Relaxed crystal structures

Ag2HgF5 (C2/c), relaxed in r2SCAN:
{"group": "C2/c", "cell": {"a": 14.629, "b": 5.567, "c": 5.918, "beta": 91.8}, "sites": [["Ag", "8f", 0.0729, 0.238, 0.5474], ["Hg", "4c", 0.25, 0.25, 0], ["F", "4e", 0, 0.0528, 0.25], ["F", "8f", 0.1067, 0.4421, 0.8519], ["F", "8f", 0.1905, 0.0428, 0.3171]]}

Rb2CuF5 (P4/mmm), relaxed in r2SCAN:
{"group": "P4/mmm", "cell": {"a": 6.173, "c": 3.838}, "sites": [["Rb", "2e", 0, 0.5, 0.5], ["Cu", "1a", 0, 0, 0], ["F", "1b", 0, 0, 0.5], ["F", "4j", 0.215, 0.215, 0]]}

Rb2CuF5 (Pnma), relaxed in r2SCAN:
{"group": "Pnma", "cell": {"a": 7.418, "b": 5.704, "c": 11.922}, "sites": [["Rb", "4c", 0.65, 0.25, 0.0829], ["Rb", "4c", 0.9884, 0.25, 0.7781], ["Cu", "4c", 0.1559, 0.25, 0.0617], ["F", "4a", 0, 0, 0], ["F", "4c", 0.0115, 0.25, 0.1888], ["F", "4c", 0.2872, 0.25, 0.9258], ["F", "8d", 0.3031, 0.0148, 0.1198]]}

LiCu2F5 (Cmcm), relaxed in r2SCAN:
{"group": "Cmcm", "cell": {"a": 3.802, "b": 10.285, "c": 9.775}, "sites": [["Li", "4c", 0, 0.1968, 0.25], ["Cu", "8f", 0, 0.1342, 0.5717], ["F", "4c", 0, 0.7839, 0.25], ["F", "8f", 0, 0.0753, 0.1095], ["F", "8f", 0, 0.3385, 0.0757]]}

LiCu2F5 (C2/c), relaxed in r2SCAN:
{"group": "C2/c", "cell": {"a": 10.456, "b": 5.001, "c": 6.975, "beta": 108.76}, "sites": [["Li", "4a", 0, 0, 0], ["Cu", "8f", 0.1304, 0.5055, 0.2317], ["F", "4e", 0, 0.7849, 0.25], ["F", "8f", 0.1075, 0.6608, 0.9682], ["F", "8f", 0.1753, 0.8283, 0.6474]]}

Rb2EuF5 (Pnma), relaxed in r2SCAN:
{"group": "Pnma", "cell": {"a": 11.302, "b": 7.559, "c": 6.835}, "sites": [["Rb", "8d", 0.1702, 0.0028, 0.0369], ["Eu", "4c", 0.0016, 0.25, 0.5573], ["F", "4c", 0.013, 0.25, 0.8849], ["F", "4c", 0.1654, 0.25, 0.3745], ["F", "4c", 0.3123, 0.25, 0.8457], ["F", "8d", 0.0753, 0.5318, 0.6441]]}

Na2TiF5 (P21/c), relaxed in r2SCAN:
{"group": "P2_1/c", "cell": {"a": 7.454, "b": 5.275, "c": 11.126, "beta": 108.22}, "sites": [["Na", "4e", 0.1538, 0.0665, 0.3153], ["Na", "4e", 0.3445, 0.5051, 0.1386], ["Ti", "2a", 0, 0, 0], ["Ti", "2b", 0.5, 0, 0], ["F", "4e", 0.0187, 0.2366, 0.6258], ["F", "4e", 0.1186, 0.7134, 0.6456], ["F", "4e", 0.248, 0.1542, 0.9956], ["F", "4e", 0.3892, 0.6928, 0.9243], ["F", "4e", 0.4428, 0.1691, 0.8305]]}

CsPd2F5 (Imma), relaxed in r2SCAN:
{"group": "Imma", "cell": {"a": 6.47, "b": 7.925, "c": 10.732}, "sites": [["Cs", "4e", 0, 0.25, 0.6105], ["Pd", "4a", 0, 0, 0], ["Pd", "4c", 0.25, 0.25, 0.25], ["F", "4e", 0, 0.25, 0.9174], ["F", "16j", 0.2542, 0.0736, 0.1204]]}

LiNi2F5 (Cmcm), relaxed in r2SCAN:
{"group": "Cmcm", "cell": {"a": 3.95, "b": 9.594, "c": 9.842}, "sites": [["Li", "4c", 0, 0.1887, 0.25], ["Ni", "8f", 0, 0.1427, 0.5629], ["F", "4c", 0, 0.7709, 0.25], ["F", "8f", 0, 0.0535, 0.1173], ["F", "8f", 0, 0.3238, 0.0559]]}
